Relaxed structures: Cmmm Ta5B6(010) on P42/mnm MoO2(100)

6 cells of Ta5B6(010) on 5 of MoO2(100), with [20-1] along [012]; the film is strained by +4.5% and +2.9% in the plane and −1.4% along its normal. The learned potential PET-MAD placed the film on the substrate, for up to three pairs of terminations. DFT then relaxed up to 6 Å on each side of the interface, with the rest of the substrate held and the rest of the film rigid, and the same atoms of each slab alone.

The strained slab of Cmmm Ta5B6(010) alone (72 B and 60 Ta atoms), relaxed in r2SCAN+rVV10:
132
Lattice="-5.4114 4.912 0 -8.1171 -4.912 0 0 0 34.56" pbc="T T F"
B -8.411 -3.217 6.747
B -4.352 -0.761 6.747
B -7.509 0.058 6.747
B -10.665 0.877 6.747
B -3.45 2.514 6.747
B -6.607 3.333 6.747
Ta -6.381 -1.989 7.173
Ta -9.538 -1.17 7.173
Ta -12.694 -0.351 7.173
Ta -2.323 0.467 7.173
Ta -5.479 1.286 7.173
Ta -8.636 2.105 7.173
Ta -8.411 -3.216 9.057
Ta -4.352 -0.76 9.057
Ta -7.509 0.058 9.057
Ta -10.665 0.877 9.057
Ta -3.45 2.514 9.057
Ta -6.607 3.333 9.057
B -6.381 -1.988 9.668
B -9.538 -1.17 9.668
B -12.694 -0.351 9.668
B -2.323 0.468 9.668
B -5.479 1.286 9.668
B -8.636 2.105 9.668
B -4.803 -2.398 10.807
B -7.96 -1.579 10.807
B -11.116 -0.76 10.807
B -0.745 0.058 10.807
B -3.901 0.877 10.807
B -7.058 1.696 10.807
Ta -6.832 -3.626 11.488
Ta -9.989 -2.807 11.488
Ta -2.774 -1.17 11.488
Ta -5.93 -0.351 11.488
Ta -9.087 0.468 11.488
Ta -5.028 2.924 11.488
Ta -4.803 -2.398 13.282
Ta -7.96 -1.579 13.282
Ta -11.116 -0.76 13.282
Ta -0.745 0.058 13.282
Ta -3.901 0.877 13.282
Ta -7.058 1.696 13.282
B -6.832 -3.626 13.971
B -9.989 -2.808 13.971
B -2.774 -1.171 13.971
B -5.93 -0.352 13.971
B -9.087 0.467 13.971
B -5.029 2.923 13.971
B -8.411 -3.216 14.943
B -4.352 -0.76 14.943
B -7.509 0.058 14.943
B -10.665 0.877 14.943
B -3.45 2.514 14.943
B -6.607 3.333 14.943
Ta -6.382 -1.988 15.826
Ta -9.538 -1.17 15.826
Ta -12.695 -0.351 15.826
Ta -2.323 0.468 15.826
Ta -5.48 1.286 15.826
Ta -8.636 2.105 15.826
B -8.411 -3.216 16.71
B -4.353 -0.76 16.71
B -7.509 0.059 16.71
B -10.666 0.877 16.71
B -3.451 2.515 16.71
B -6.607 3.333 16.71
B -6.833 -3.626 17.682
B -9.99 -2.807 17.682
B -2.775 -1.17 17.682
B -5.932 -0.351 17.682
B -9.088 0.467 17.682
B -5.03 2.923 17.682
Ta -4.803 -2.397 18.369
Ta -7.96 -1.579 18.369
Ta -11.117 -0.76 18.369
Ta -0.745 0.059 18.369
Ta -3.901 0.877 18.369
Ta -7.058 1.696 18.369
Ta -6.833 -3.626 20.163
Ta -9.989 -2.807 20.163
Ta -2.774 -1.17 20.163
Ta -5.931 -0.351 20.163
Ta -9.088 0.468 20.163
Ta -5.029 2.924 20.163
B -4.803 -2.398 20.857
B -7.96 -1.579 20.857
B -11.116 -0.761 20.857
B -0.745 0.058 20.857
B -3.901 0.877 20.857
B -7.058 1.695 20.857
B -6.382 -1.988 21.937
B -9.539 -1.169 21.937
B -12.695 -0.351 21.937
B -2.323 0.468 21.937
B -5.48 1.287 21.937
B -8.637 2.105 21.937
Ta -8.411 -3.216 22.629
Ta -4.352 -0.76 22.629
Ta -7.509 0.059 22.629
Ta -10.665 0.877 22.629
Ta -3.45 2.515 22.629
Ta -6.607 3.333 22.629
Ta -6.382 -1.991 24.432
Ta -9.538 -1.172 24.432
Ta -12.695 -0.353 24.432
Ta -2.323 0.465 24.432
Ta -5.48 1.284 24.432
Ta -8.636 2.103 24.432
B -8.413 -3.218 25.116
B -4.354 -0.762 25.116
B -7.511 0.057 25.116
B -10.667 0.875 25.116
B -3.452 2.513 25.116
B -6.609 3.331 25.116
B -6.835 -3.63 26.06
B -9.992 -2.811 26.06
B -2.776 -1.174 26.06
B -5.933 -0.355 26.06
B -9.09 0.464 26.06
B -5.031 2.92 26.06
Ta -4.806 -2.404 27.048
Ta -7.962 -1.585 27.048
Ta -11.119 -0.767 27.048
Ta -0.747 0.052 27.048
Ta -3.904 0.871 27.048
Ta -7.061 1.689 27.048
B -6.828 -3.626 27.742
B -9.985 -2.807 27.742
B -2.77 -1.17 27.742
B -5.926 -0.351 27.742
B -9.083 0.468 27.742
B -5.024 2.924 27.742
